Relaxed crystal structures

Pt2HfIn (P63/mmc), relaxed in r2SCAN:
{"group": "P6_3/mmc", "cell": {"a": 4.544, "c": 8.412}, "sites": [["Hf", "2a", 0, 0, 0], ["In", "2c", "1/3", "2/3", 0.25], ["Pt", "4f", "1/3", "2/3", 0.5881]]}

Pt2HfAl (P63/mmc), relaxed in r2SCAN:
{"group": "P6_3/mmc", "cell": {"a": 4.552, "c": 7.843}, "sites": [["Hf", "2a", 0, 0, 0], ["Al", "2c", "1/3", "2/3", 0.25], ["Pt", "4f", "1/3", "2/3", 0.5811]]}

Hf3OsPt4In2 (P4/mmm), relaxed in r2SCAN:
{"group": "P4/mmm", "cell": {"a": 3.319, "c": 16.468}, "sites": [["Os", "1a", 0, 0, 0], ["Hf", "2h", 0.5, 0.5, 0.0993], ["Pt", "2g", 0, 0, 0.1864], ["In", "2h", 0.5, 0.5, 0.2996], ["Pt", "2g", 0, 0, 0.4094], ["Hf", "1d", 0.5, 0.5, 0.5]]}

Hf3WPt4In2 (Cmmm), relaxed in r2SCAN:
{"group": "Cmmm", "cell": {"a": 10.375, "b": 10.423, "c": 6.83}, "sites": [["W", "4g", 0.3741, 0, 0], ["Hf", "4i", 0, 0.1884, 0], ["Hf", "4j", 0, 0.144, 0.5], ["Hf", "4h", 0.3123, 0, 0.5], ["Pt", "8o", 0.1359, 0, 0.2079], ["Pt", "8n", 0, 0.3685, 0.2932], ["In", "8m", 0.25, 0.25, 0.238]]}
